Relaxed structures from a DFT study of SiF2 adsorbed on bare Ru(0001)

They can include metastable forms and reference structures, such as a clean host or a free molecule. Learned potentials proposed many of the starting structures, and made any amorphous part.

A slab (F2Ru64Si), relaxed in r2SCAN+rVV10 with the first 32 atoms held:
67
Lattice="10.788 0 0 -5.394 9.3427 0 0 0 23" pbc="T T F"
Ru 0 1.557 5
Ru 2.697 1.557 5
Ru 5.394 1.557 5
Ru 8.091 1.557 5
Ru -1.349 3.893 5
Ru 1.349 3.893 5
Ru 4.045 3.893 5
Ru 6.743 3.893 5
Ru -2.697 6.229 5
Ru 0 6.229 5
Ru 2.697 6.229 5
Ru 5.394 6.229 5
Ru -4.045 8.564 5
Ru -1.349 8.564 5
Ru 1.349 8.564 5
Ru 4.045 8.564 5
Ru 1.349 0.779 7.126
Ru 4.045 0.779 7.126
Ru 6.743 0.779 7.126
Ru 9.44 0.779 7.126
Ru 0 3.114 7.126
Ru 2.697 3.114 7.126
Ru 5.394 3.114 7.126
Ru 8.091 3.114 7.126
Ru -1.349 5.45 7.126
Ru 1.349 5.45 7.126
Ru 4.045 5.45 7.126
Ru 6.743 5.45 7.126
Ru -2.697 7.786 7.126
Ru 0 7.786 7.126
Ru 2.697 7.786 7.126
Ru 5.394 7.786 7.126
Ru 1.356 3.886 9.248
Ru 4.051 3.887 9.249
Ru -2.697 6.219 9.23
Ru 0.008 6.226 9.245
Ru 2.706 6.226 9.245
Ru 5.408 6.219 9.232
Ru -1.337 8.564 9.223
Ru 1.358 8.562 9.249
Ru 4.05 8.56 9.221
Ru 0.007 1.553 9.258
Ru 2.708 1.551 9.258
Ru 5.403 1.556 9.254
Ru 8.098 1.558 9.257
Ru -1.337 3.884 9.251
Ru 6.751 3.877 9.256
Ru -4.037 8.554 9.257
Ru 1.351 0.815 11.321
Ru 4.064 0.781 11.295
Ru 6.746 0.773 11.296
Ru 9.434 0.779 11.294
Ru -0.001 3.119 11.297
Ru 2.706 3.12 11.296
Ru 5.392 3.111 11.299
Ru 8.102 3.113 11.301
Ru 6.747 5.433 11.298
Ru -1.346 5.456 11.293
Ru 1.351 5.451 11.293
Ru 4.051 5.456 11.295
Ru -2.641 7.771 11.336
Ru -0.004 7.78 11.294
Ru 2.708 7.782 11.294
Ru 5.347 7.772 11.338
Si -4.038 8.057 13.221
F 1.354 0.174 13.931
F -4.035 7.103 14.494

A slab (F2Ru64Si), relaxed in r2SCAN+rVV10 with the first 32 atoms held:
67
Lattice="10.788 0 0 -5.394 9.3427 0 0 0 23" pbc="T T F"
Ru 0 1.557 5
Ru 2.697 1.557 5
Ru 5.394 1.557 5
Ru 8.091 1.557 5
Ru -1.349 3.893 5
Ru 1.349 3.893 5
Ru 4.045 3.893 5
Ru 6.743 3.893 5
Ru -2.697 6.229 5
Ru 0 6.229 5
Ru 2.697 6.229 5
Ru 5.394 6.229 5
Ru -4.045 8.564 5
Ru -1.349 8.564 5
Ru 1.349 8.564 5
Ru 4.045 8.564 5
Ru 1.349 0.779 7.126
Ru 4.045 0.779 7.126
Ru 6.743 0.779 7.126
Ru 9.44 0.779 7.126
Ru 0 3.114 7.126
Ru 2.697 3.114 7.126
Ru 5.394 3.114 7.126
Ru 8.091 3.114 7.126
Ru -1.349 5.45 7.126
Ru 1.349 5.45 7.126
Ru 4.045 5.45 7.126
Ru 6.743 5.45 7.126
Ru -2.697 7.786 7.126
Ru 0 7.786 7.126
Ru 2.697 7.786 7.126
Ru 5.394 7.786 7.126
Ru 2.708 1.557 9.224
Ru 5.403 1.555 9.249
Ru 8.096 1.553 9.221
Ru 0.008 6.222 9.248
Ru 2.703 6.223 9.25
Ru -4.046 8.555 9.23
Ru -1.34 8.562 9.245
Ru 1.357 8.561 9.245
Ru 4.059 8.555 9.232
Ru 0.008 1.547 9.257
Ru -1.342 3.889 9.258
Ru 1.359 3.887 9.258
Ru 4.055 3.892 9.254
Ru 6.749 3.894 9.256
Ru -2.686 6.22 9.251
Ru 5.403 6.213 9.255
Ru 1.405 0.764 11.336
Ru 4.042 0.773 11.294
Ru 6.754 0.775 11.294
Ru 9.393 0.764 11.338
Ru 2.716 3.117 11.295
Ru 5.398 3.109 11.296
Ru 8.085 3.115 11.294
Ru 0.003 3.151 11.321
Ru 4.043 5.447 11.299
Ru 6.754 5.449 11.301
Ru -1.35 5.454 11.297
Ru 1.358 5.456 11.296
Ru -2.695 7.792 11.293
Ru 0.002 7.787 11.293
Ru 2.702 7.792 11.295
Ru 5.399 7.769 11.298
Si 0.007 1.06 13.219
F 0.006 2.526 13.918
F 0.01 0.118 14.501

A slab (F2Ru64Si), relaxed in rev-vdW-DF2 with the first 32 atoms held:
67
Lattice="10.8452 0 0 -5.4226 9.3922 0 0 0 23.1219" pbc="T T F"
Ru 0 1.565 5.027
Ru 2.711 1.565 5.027
Ru 5.423 1.565 5.027
Ru 8.134 1.565 5.027
Ru -1.356 3.914 5.027
Ru 1.356 3.914 5.027
Ru 4.066 3.914 5.027
Ru 6.779 3.914 5.027
Ru -2.711 6.262 5.027
Ru 0 6.262 5.027
Ru 2.711 6.262 5.027
Ru 5.423 6.262 5.027
Ru -4.066 8.609 5.027
Ru -1.356 8.609 5.027
Ru 1.356 8.609 5.027
Ru 4.066 8.609 5.027
Ru 1.356 0.783 7.164
Ru 4.066 0.783 7.164
Ru 6.779 0.783 7.164
Ru 9.49 0.783 7.164
Ru 0 3.131 7.164
Ru 2.711 3.131 7.164
Ru 5.423 3.131 7.164
Ru 8.134 3.131 7.164
Ru -1.356 5.479 7.164
Ru 1.356 5.479 7.164
Ru 4.066 5.479 7.164
Ru 6.779 5.479 7.164
Ru -2.711 7.827 7.164
Ru 0 7.827 7.164
Ru 2.711 7.827 7.164
Ru 5.423 7.827 7.164
Ru 0.005 1.561 9.302
Ru 2.72 1.56 9.303
Ru 5.43 1.565 9.301
Ru 8.139 1.567 9.303
Ru -1.347 3.906 9.298
Ru 1.361 3.908 9.296
Ru 4.072 3.91 9.297
Ru 6.785 3.9 9.304
Ru -2.712 6.254 9.281
Ru 0.006 6.26 9.293
Ru 2.718 6.26 9.293
Ru 5.433 6.254 9.282
Ru -4.061 8.601 9.303
Ru -1.345 8.61 9.271
Ru 1.363 8.608 9.297
Ru 4.067 8.607 9.268
Ru 1.357 0.811 11.374
Ru 4.079 0.785 11.357
Ru 6.781 0.779 11.358
Ru 9.487 0.785 11.355
Ru 0 3.131 11.359
Ru 2.716 3.133 11.357
Ru 5.419 3.128 11.36
Ru 8.143 3.129 11.361
Ru -1.352 5.482 11.355
Ru 1.356 5.481 11.354
Ru 4.069 5.482 11.356
Ru 6.782 5.46 11.36
Ru -2.663 7.817 11.396
Ru -0.003 7.822 11.355
Ru 2.718 7.822 11.355
Ru 5.382 7.82 11.397
Si -4.063 7.973 13.325
F -4.063 9.333 14.213
F 6.786 6.848 14.478

A slab (F2Ru64Si), relaxed in vdW-DF2 with the first 32 atoms held:
67
Lattice="11.1785 0 0 -5.5893 9.6809 0 0 0 23.8326" pbc="T T F"
Ru 0 1.613 5.181
Ru 2.795 1.613 5.181
Ru 5.589 1.613 5.181
Ru 8.384 1.613 5.181
Ru -1.398 4.034 5.181
Ru 1.398 4.034 5.181
Ru 4.191 4.034 5.181
Ru 6.987 4.034 5.181
Ru -2.795 6.455 5.181
Ru 0 6.455 5.181
Ru 2.795 6.455 5.181
Ru 5.589 6.455 5.181
Ru -4.191 8.874 5.181
Ru -1.398 8.874 5.181
Ru 1.398 8.874 5.181
Ru 4.191 8.874 5.181
Ru 1.398 0.807 7.384
Ru 4.191 0.807 7.384
Ru 6.987 0.807 7.384
Ru 9.782 0.807 7.384
Ru 0 3.227 7.384
Ru 2.795 3.227 7.384
Ru 5.589 3.227 7.384
Ru 8.384 3.227 7.384
Ru -1.398 5.647 7.384
Ru 1.398 5.647 7.384
Ru 4.191 5.647 7.384
Ru 6.987 5.647 7.384
Ru -2.795 8.068 7.384
Ru 0 8.068 7.384
Ru 2.795 8.068 7.384
Ru 5.589 8.068 7.384
Ru 4.192 8.869 9.55
Ru 0.003 1.61 9.586
Ru 2.804 1.608 9.586
Ru 5.596 1.614 9.585
Ru 8.389 1.615 9.588
Ru -1.389 4.027 9.582
Ru 1.403 4.029 9.58
Ru 4.196 4.03 9.581
Ru 6.993 4.016 9.588
Ru -2.796 6.45 9.568
Ru 0.005 6.453 9.579
Ru 2.801 6.454 9.579
Ru 5.599 6.451 9.57
Ru -4.185 8.863 9.595
Ru -1.387 8.872 9.553
Ru 1.405 8.873 9.584
Ru 1.399 0.848 11.712
Ru 4.202 0.809 11.701
Ru 6.989 0.802 11.703
Ru 9.78 0.808 11.7
Ru 0 3.226 11.705
Ru 2.799 3.228 11.703
Ru 5.583 3.222 11.706
Ru 8.396 3.223 11.708
Ru 1.397 5.649 11.7
Ru 6.989 5.611 11.699
Ru -1.392 5.653 11.701
Ru 4.194 5.652 11.703
Ru -0.008 8.059 11.702
Ru 2.806 8.06 11.703
Ru -2.746 8.055 11.769
Ru 5.549 8.06 11.768
Si -4.189 8.139 13.727
F -4.187 9.462 14.691
F 6.991 6.941 14.832
